Relaxed structures from a DFT study of P on N's site in free-standing monolayer h-BN

They can include metastable forms and reference structures, such as a clean host or a free molecule. Learned potentials proposed many of the starting structures, and made any amorphous part.

A slab (B81N80P, charge -2), relaxed in r2SCAN+rVV10:
162
Lattice="22.4948 0 0 -11.2474 19.4811 0 0 0 16" pbc="T T F"
B 9.997 0 7.042
B 12.498 0 7.043
N 9.998 1.443 7.033
N 12.498 1.443 7.033
B 11.248 2.164 7.021
N 8.748 3.607 7.037
N 11.248 3.607 7.006
N 13.748 3.607 7.037
B 9.998 4.329 7.008
B 12.498 4.329 7.009
N 7.498 5.772 7.042
N 9.998 5.772 6.993
N 12.498 5.772 6.994
N 14.997 5.772 7.043
B 8.748 6.493 7.006
B 11.248 6.493 6.985
B 13.748 6.493 7.006
N 6.248 7.936 7.037
N 8.748 7.937 6.993
N 11.248 7.937 6.979
N 13.747 7.937 6.994
N 16.247 7.936 7.037
B 7.498 8.658 7.008
B 9.998 8.658 6.985
B 12.498 8.658 6.985
B 14.997 8.658 7.009
N -4.998 10.101 7.033
N 4.999 10.101 7.033
N 7.498 10.101 7.006
N 9.998 10.102 6.993
N 12.498 10.102 6.994
N 14.997 10.101 7.006
B -6.248 10.823 7.021
B -3.748 10.822 7.043
B 3.749 10.822 7.042
B 6.249 10.823 7.021
B 8.748 10.823 7.008
B 11.248 10.823 7.006
B 13.747 10.823 7.009
N -6.248 12.266 7.033
N -3.749 12.266 7.035
N -1.249 12.265 7.041
N 1.25 12.265 7.041
N 3.749 12.266 7.035
N 6.249 12.266 7.033
N 8.748 12.266 7.037
N 11.248 12.266 7.043
N 13.747 12.266 7.037
B -4.999 12.988 7.043
B -2.499 12.987 7.037
B 0 12.987 7.037
B 2.5 12.987 7.037
B 4.999 12.988 7.043
N -2.5 14.431 7.041
N 0 14.43 7.032
N 2.5 14.431 7.041
B -1.25 15.152 7.037
B 1.25 15.152 7.037
N -1.25 16.595 7.041
N 1.251 16.595 7.041
B 0 17.317 7.037
N 0 18.76 7.035
B 7.496 0 7.113
B 14.999 0 7.113
N 7.499 1.443 7.104
N 14.997 1.443 7.104
B 8.748 2.164 7.054
B 13.747 2.164 7.055
N 6.25 3.608 7.142
N 16.245 3.608 7.142
B 7.498 4.329 7.069
B 14.997 4.329 7.07
N 5 5.773 7.142
N 17.495 5.773 7.142
B 6.249 6.494 7.069
B 16.247 6.494 7.07
N -3.749 7.937 7.104
N 3.75 7.937 7.104
B -4.998 8.658 7.055
B -2.498 8.656 7.113
B 0 8.657 7.146
B 2.499 8.656 7.113
B 4.999 8.658 7.054
N -2.498 10.099 7.067
N 0 10.099 7.086
N 2.499 10.099 7.067
B -1.249 10.822 7.064
B 1.25 10.822 7.064
B -7.498 12.987 7.055
B 7.498 12.987 7.055
B 9.998 12.987 7.07
B 12.497 12.987 7.07
N -7.498 14.43 7.104
N -5 14.432 7.067
N 5 14.432 7.067
N 7.498 14.43 7.104
N 9.998 14.429 7.142
N 12.498 14.429 7.142
B -6.249 15.154 7.113
B -3.75 15.153 7.064
B 3.75 15.153 7.064
B 6.25 15.154 7.113
N -3.751 16.596 7.086
N 3.751 16.596 7.086
B -5 17.317 7.146
B -2.5 17.317 7.064
B 2.501 17.317 7.064
B 5.001 17.317 7.147
N -2.501 18.76 7.067
N 2.502 18.76 7.067
B 6.252 2.165 7.168
B 16.243 2.165 7.168
B 5.002 4.331 7.207
B 17.493 4.331 7.207
B -3.751 6.496 7.168
B 3.751 6.496 7.168
N -1.249 7.933 7.174
N 1.249 7.933 7.174
B -8.747 15.149 7.168
B 8.747 15.149 7.168
B 11.248 15.149 7.207
N -6.251 16.597 7.174
N 6.251 16.597 7.175
N -5.002 18.76 7.174
N 5.002 18.76 7.175
B 4.998 0 7.281
B 17.497 0 7.281
N 5.006 1.444 7.274
N 17.489 1.444 7.275
N -2.503 5.778 7.274
N 2.504 5.778 7.274
B -1.249 6.493 7.281
B 1.25 6.493 7.281
N -8.745 16.589 7.274
N 8.745 16.589 7.275
B -7.499 17.317 7.281
B 7.499 17.317 7.281
B 3.769 2.168 7.421
B 18.726 2.168 7.422
N 3.758 3.613 7.356
N 18.737 3.613 7.356
B 2.513 4.345 7.421
B 19.983 4.345 7.422
N 0 5.769 7.389
N 11.248 16.585 7.356
B 9.991 17.298 7.422
B 12.504 17.298 7.422
N -7.501 18.761 7.389
N 7.501 18.761 7.389
B 0 4.34 7.614
B -8.739 19.476 7.614
B 8.739 19.476 7.615
N 2.541 1.451 7.681
N 19.955 1.451 7.681
N -1.277 3.639 7.681
N 1.277 3.639 7.681
N -9.984 18.72 7.681
N 9.984 18.72 7.681
B 1.384 2.242 8.025
B 21.112 2.242 8.025
B 11.248 19.327 8.025
P 0 1.443 9.021

A slab (B81N80P, charge -1, net moment 1 μB), relaxed in HSE06:
162
Lattice="22.4557 0 0 -11.2278 19.4472 0 0 0 16" pbc="T T F"
B 7.481 -0.001 7.045
B 9.979 -0.001 6.986
B 12.477 -0.001 6.986
B 14.975 -0.001 7.044
N 9.98 1.44 6.993
N 12.476 1.44 6.993
B 8.729 2.159 7.019
B 11.228 2.159 6.992
B 13.727 2.159 7.019
N 8.731 3.6 7.019
N 11.228 3.6 6.995
N 13.725 3.6 7.019
B 7.479 4.318 7.049
B 9.978 4.319 7.004
B 12.478 4.319 7.004
B 14.977 4.318 7.05
N 7.483 5.761 7.034
N 9.98 5.761 7.002
N 12.476 5.761 7.002
N 14.973 5.761 7.034
B 6.231 6.478 7.05
B 8.729 6.48 7.011
B 11.228 6.481 6.999
B 13.726 6.48 7.011
N 6.236 7.922 7.019
N 8.732 7.923 7.002
N 11.228 7.923 6.997
N 13.724 7.923 7.002
N 16.22 7.922 7.02
B -4.986 8.641 7.02
B -2.492 8.64 7.046
B 2.492 8.64 7.045
B 4.986 8.641 7.019
B 7.482 8.642 7.004
B 9.979 8.644 6.999
B 12.476 8.644 6.999
B 14.974 8.642 7.005
N -4.989 10.083 6.994
N -2.494 10.084 7
N 0 10.084 7.006
N 2.494 10.083 6.999
N 4.989 10.083 6.993
N 7.485 10.084 6.996
N 9.98 10.085 7.002
N 12.476 10.085 7.002
N 14.971 10.084 6.997
B -6.236 10.805 6.994
B -3.741 10.803 6.988
B -1.247 10.803 6.989
B 1.247 10.803 6.989
B 3.741 10.803 6.987
B 6.236 10.805 6.993
B 8.732 10.807 7.004
B 11.228 10.808 7.011
B 13.724 10.807 7.005
N -6.237 12.246 6.995
N -3.742 12.245 6.974
N -1.247 12.245 6.965
N 1.247 12.245 6.965
N 3.742 12.245 6.973
N 6.238 12.246 6.993
N 8.733 12.247 7.019
N 11.228 12.247 7.034
N 13.723 12.247 7.02
B -7.485 12.97 7.02
B -4.99 12.967 6.988
B -2.495 12.965 6.967
B 0 12.964 6.96
B 2.495 12.965 6.966
B 4.99 12.967 6.986
B 7.486 12.97 7.019
B 9.981 12.972 7.05
N -4.99 14.406 7
N -2.495 14.405 6.965
N 0 14.405 6.953
N 2.495 14.405 6.964
N 4.99 14.406 6.998
B -6.239 15.13 7.046
B -3.743 15.127 6.989
B -1.248 15.126 6.96
B 1.248 15.126 6.959
B 3.743 15.127 6.988
B 6.239 15.13 7.045
N -3.742 16.566 7.006
N -1.247 16.566 6.964
N 1.248 16.566 6.964
N 3.742 16.566 7.005
B -2.496 17.286 6.988
B 0 17.286 6.966
B 2.497 17.286 6.988
N -2.496 18.726 6.999
N 0 18.727 6.972
N 2.496 18.726 6.998
N 7.483 1.439 7.051
N 14.972 1.439 7.05
B 6.23 2.157 7.113
B 16.226 2.157 7.113
N 6.235 3.6 7.102
N 16.221 3.6 7.102
N 4.987 5.76 7.102
N 17.469 5.76 7.103
B -3.735 6.477 7.114
B 3.735 6.477 7.113
B 16.225 6.478 7.05
N -3.74 7.922 7.052
N -1.246 7.924 7.091
N 1.246 7.923 7.09
N 3.741 7.922 7.051
B 0 8.641 7.064
B 12.475 12.972 7.05
N -7.485 14.408 7.052
N 7.485 14.408 7.051
N 9.98 14.409 7.102
N 12.476 14.409 7.103
B -8.733 15.134 7.114
B 8.734 15.134 7.113
N -6.236 16.567 7.09
N 6.237 16.567 7.089
B -4.992 17.288 7.064
B 4.992 17.288 7.063
N -4.99 18.726 7.09
N 4.99 18.726 7.089
N 4.99 1.438 7.195
N 17.465 1.438 7.195
B 4.98 4.315 7.158
B 17.476 4.315 7.158
N -2.493 5.764 7.196
N 2.493 5.764 7.195
B -1.243 6.479 7.191
B 1.243 6.479 7.191
B 11.228 15.138 7.158
N -8.73 16.567 7.196
N 8.73 16.567 7.195
B -7.486 17.292 7.191
B 7.486 17.292 7.19
B -6.243 19.445 7.19
B 6.243 19.445 7.19
B 3.737 2.153 7.333
B 18.719 2.153 7.333
N 3.743 3.601 7.28
N 18.713 3.601 7.28
B -2.486 4.32 7.333
B 2.486 4.32 7.333
N 0 5.766 7.285
N 11.228 16.566 7.28
B -9.977 17.295 7.333
B 9.977 17.295 7.333
N -7.482 18.725 7.285
N 7.482 18.725 7.285
B 2.498 -0.002 7.492
B 19.958 -0.002 7.492
N 2.516 1.44 7.549
N 19.94 1.44 7.549
N -1.257 3.619 7.549
N 1.257 3.619 7.549
B 0 4.325 7.492
N -9.969 18.71 7.549
N 9.969 18.71 7.549
B 1.308 2.196 7.879
B 21.147 2.196 7.879
B 11.228 19.377 7.879
P 0 1.441 9.047

A slab (B81N80P), relaxed in rev-vdW-DF2:
162
Lattice="22.5838 0 0 -11.2919 19.5581 0 0 0 16" pbc="T T F"
B 10.036 0 7.046
B 12.547 0 7.045
N 10.037 1.448 7.036
N 12.547 1.448 7.036
B 11.292 2.173 7.024
N 8.782 3.621 7.041
N 11.292 3.621 7.01
N 13.802 3.621 7.04
B 10.037 4.346 7.013
B 12.547 4.346 7.013
N 7.528 5.795 7.046
N 10.037 5.795 6.999
N 12.547 5.795 6.999
N 15.056 5.795 7.045
B 8.782 6.519 7.012
B 11.292 6.519 6.991
B 13.802 6.519 7.011
N 6.273 7.968 7.041
N 8.782 7.968 7
N 11.292 7.968 6.986
N 13.802 7.968 6.999
N 16.311 7.968 7.04
B 7.528 8.692 7.014
B 10.037 8.693 6.992
B 12.547 8.693 6.992
B 15.056 8.692 7.013
N -5.018 10.141 7.036
N 5.018 10.141 7.037
N 7.528 10.141 7.012
N 10.037 10.142 7.001
N 12.547 10.142 7
N 15.056 10.141 7.011
B -6.273 10.866 7.025
B -3.763 10.865 7.046
B 3.763 10.865 7.046
B 6.273 10.866 7.026
B 8.782 10.866 7.015
B 11.292 10.866 7.013
B 13.801 10.866 7.015
N -6.273 12.315 7.038
N -3.764 12.314 7.039
N -1.255 12.313 7.044
N 1.255 12.313 7.044
N 3.764 12.314 7.039
N 6.273 12.315 7.038
N 8.782 12.315 7.043
N 11.292 12.315 7.049
N 13.801 12.315 7.043
B -5.019 13.04 7.047
B -2.509 13.039 7.041
B 0 13.038 7.041
B 2.509 13.039 7.041
B 5.019 13.04 7.047
N -2.51 14.488 7.045
N 0 14.487 7.036
N 2.51 14.488 7.044
B -1.255 15.212 7.041
B 1.255 15.212 7.041
N -1.255 16.661 7.045
N 1.255 16.661 7.044
B 0 17.385 7.041
N 0 18.834 7.038
B 7.526 0 7.115
B 15.058 0 7.114
N 7.528 1.449 7.106
N 15.055 1.449 7.105
B 8.783 2.173 7.058
B 13.801 2.173 7.057
N 6.275 3.622 7.143
N 16.309 3.622 7.141
B 7.528 4.346 7.072
B 15.056 4.346 7.071
N 5.02 5.796 7.142
N 17.564 5.796 7.141
B 6.273 6.519 7.072
B 16.311 6.519 7.071
N -3.764 7.969 7.104
N 3.764 7.969 7.105
B -5.018 8.693 7.057
B -2.508 8.691 7.113
B 0 8.691 7.146
B 2.508 8.691 7.114
B 5.018 8.693 7.058
N -2.509 10.139 7.069
N 0 10.139 7.088
N 2.509 10.139 7.069
B -1.254 10.864 7.066
B 1.254 10.864 7.066
B -7.528 13.039 7.06
B 7.528 13.039 7.059
B 10.037 13.039 7.075
B 12.547 13.039 7.075
N -7.528 14.487 7.108
N -5.02 14.489 7.071
N 5.02 14.489 7.07
N 7.528 14.487 7.107
N 10.037 14.486 7.145
N 12.547 14.486 7.145
B -6.274 15.214 7.116
B -3.765 15.213 7.068
B 3.765 15.213 7.067
B 6.274 15.214 7.116
N -3.766 16.662 7.09
N 3.766 16.662 7.089
B -5.02 17.386 7.149
B -2.511 17.385 7.067
B 2.511 17.385 7.067
B 5.02 17.386 7.148
N -2.511 18.834 7.07
N 2.511 18.834 7.069
B 6.276 2.174 7.169
B 16.307 2.174 7.167
B 5.022 4.348 7.207
B 17.562 4.348 7.205
B -3.766 6.522 7.166
B 3.766 6.522 7.168
N -1.254 7.965 7.173
N 1.254 7.965 7.173
B -8.781 15.209 7.171
B 8.781 15.209 7.17
B 11.292 15.208 7.209
N -6.276 16.663 7.176
N 6.276 16.663 7.175
N -5.022 18.835 7.176
N 5.022 18.835 7.174
B 5.018 0 7.282
B 17.566 0 7.28
N 5.026 1.449 7.273
N 17.558 1.449 7.271
N -2.513 5.801 7.27
N 2.513 5.801 7.272
B -1.255 6.518 7.278
B 1.255 6.518 7.279
N -8.779 16.654 7.275
N 8.78 16.654 7.274
B -7.529 17.385 7.282
B 7.529 17.385 7.281
B 3.784 2.176 7.418
B 18.8 2.176 7.417
N 3.773 3.627 7.353
N 18.811 3.627 7.351
B 2.522 4.362 7.417
B 20.062 4.362 7.416
N 0 5.792 7.385
N 11.292 16.65 7.355
B 10.03 17.366 7.42
B 12.553 17.366 7.42
N -7.531 18.835 7.388
N 7.531 18.835 7.387
B 0 4.356 7.609
B -8.774 19.553 7.612
B 8.774 19.553 7.61
N 2.55 1.457 7.677
N 20.034 1.457 7.675
N -1.282 3.653 7.675
N 1.282 3.653 7.675
N -10.024 18.794 7.677
N 10.024 18.794 7.677
B 1.387 2.25 8.019
B 21.197 2.25 8.018
B 11.292 19.405 8.02
P 0 1.449 9.014

A slab (B81N80P, charge -1, net moment 1 μB), relaxed in rev-vdW-DF2:
162
Lattice="22.5838 0 0 -11.2919 19.5581 0 0 0 16" pbc="T T F"
B 10.036 -0.001 7.028
B 12.548 -0.001 7.028
N 10.037 1.448 7.022
N 12.547 1.448 7.022
B 8.782 2.172 7.042
B 11.292 2.172 7.013
B 13.802 2.172 7.042
N 8.782 3.621 7.029
N 11.292 3.621 7.002
N 13.802 3.621 7.03
B 10.037 4.345 7.006
B 12.547 4.345 7.006
N 7.527 5.795 7.036
N 10.037 5.795 6.995
N 12.547 5.795 6.996
N 15.057 5.795 7.037
B 8.781 6.519 7.006
B 11.292 6.519 6.989
B 13.802 6.519 7.006
N 6.272 7.968 7.03
N 8.782 7.968 6.995
N 11.292 7.968 6.984
N 13.802 7.968 6.996
N 16.311 7.968 7.03
B -5.017 8.692 7.042
B 5.017 8.692 7.042
B 7.527 8.692 7.006
B 10.037 8.693 6.989
B 12.547 8.693 6.989
B 15.057 8.692 7.006
N -5.018 10.141 7.022
N -2.509 10.14 7.049
N 2.509 10.14 7.049
N 5.018 10.141 7.022
N 7.528 10.141 7.002
N 10.037 10.142 6.996
N 12.547 10.142 6.996
N 15.056 10.141 7.003
B -6.273 10.866 7.014
B -3.763 10.865 7.028
B -1.254 10.865 7.045
B 1.254 10.865 7.044
B 3.763 10.865 7.028
B 6.273 10.866 7.014
B 8.782 10.867 7.006
B 11.292 10.867 7.006
B 13.802 10.867 7.006
N -6.273 12.315 7.022
N -3.764 12.314 7.021
N -1.255 12.314 7.026
N 1.255 12.314 7.026
N 3.764 12.314 7.021
N 6.273 12.315 7.022
N 8.782 12.315 7.03
N 11.292 12.315 7.036
N 13.801 12.315 7.03
B -7.528 13.04 7.042
B -5.019 13.04 7.028
B -2.509 13.039 7.025
B 0 13.038 7.022
B 2.509 13.039 7.024
B 5.019 13.04 7.028
B 7.528 13.04 7.042
N -5.019 14.489 7.049
N -2.51 14.488 7.026
N 0 14.488 7.017
N 2.51 14.488 7.025
N 5.019 14.489 7.049
B -3.765 15.213 7.045
B -1.255 15.212 7.022
B 1.255 15.212 7.022
B 3.765 15.213 7.044
N -1.255 16.661 7.026
N 1.255 16.661 7.025
B -2.51 17.385 7.044
B 0 17.385 7.024
B 2.51 17.385 7.044
N -2.511 18.834 7.049
N 0 18.834 7.021
N 2.511 18.834 7.049
B 7.525 -0.001 7.093
B 15.059 -0.001 7.093
N 7.528 1.448 7.085
N 15.056 1.448 7.085
B 6.274 2.172 7.146
B 16.31 2.172 7.146
N 6.273 3.622 7.124
N 16.31 3.622 7.124
B 7.526 4.345 7.06
B 15.058 4.345 7.06
N 5.019 5.795 7.124
N 17.565 5.795 7.124
B -3.764 6.52 7.146
B 3.764 6.52 7.146
B 6.272 6.518 7.06
B 16.312 6.518 7.06
N -3.764 7.968 7.085
N -1.254 7.966 7.148
N 1.254 7.966 7.147
N 3.764 7.968 7.085
B -2.508 8.69 7.093
B 0 8.691 7.124
B 2.508 8.69 7.093
N 0 10.14 7.065
B 10.037 13.041 7.06
B 12.547 13.041 7.06
N -7.528 14.488 7.085
N 7.528 14.488 7.085
N 10.037 14.487 7.124
N 12.547 14.487 7.124
B -8.782 15.212 7.146
B -6.274 15.214 7.093
B 6.274 15.214 7.093
B 8.782 15.212 7.146
N -6.275 16.663 7.147
N -3.765 16.661 7.065
N 3.765 16.661 7.065
N 6.275 16.663 7.147
B -5.02 17.386 7.124
B 5.02 17.386 7.124
N -5.021 18.834 7.147
N 5.021 18.834 7.147
B 5.016 -0.001 7.246
B 17.567 -0.001 7.246
N 5.024 1.448 7.244
N 17.56 1.448 7.244
B 5.018 4.346 7.185
B 17.566 4.346 7.185
N -2.512 5.8 7.245
N 2.512 5.8 7.244
B -1.253 6.518 7.246
B 1.253 6.518 7.246
B 11.292 15.213 7.185
N -8.78 16.656 7.245
N 8.78 16.656 7.244
B -7.528 17.387 7.246
B 7.528 17.387 7.246
N 3.771 3.626 7.326
N 18.813 3.626 7.326
N 11.292 16.653 7.326
B 3.778 2.174 7.391
B 18.806 2.174 7.391
B -2.517 4.358 7.391
B 2.517 4.358 7.391
N 0 5.794 7.353
B -10.031 17.373 7.391
B 10.031 17.373 7.391
N -7.529 18.834 7.353
N 7.529 18.834 7.353
N 2.546 1.455 7.642
N 20.038 1.455 7.642
N -1.278 3.651 7.642
N 1.278 3.651 7.642
B 0 4.356 7.584
N -10.024 18.799 7.642
N 10.024 18.799 7.642
B -8.774 19.553 7.584
B 8.774 19.553 7.584
B 1.372 2.241 7.978
B 21.212 2.241 7.978
B 11.292 19.423 7.978
P 0 1.449 9.016
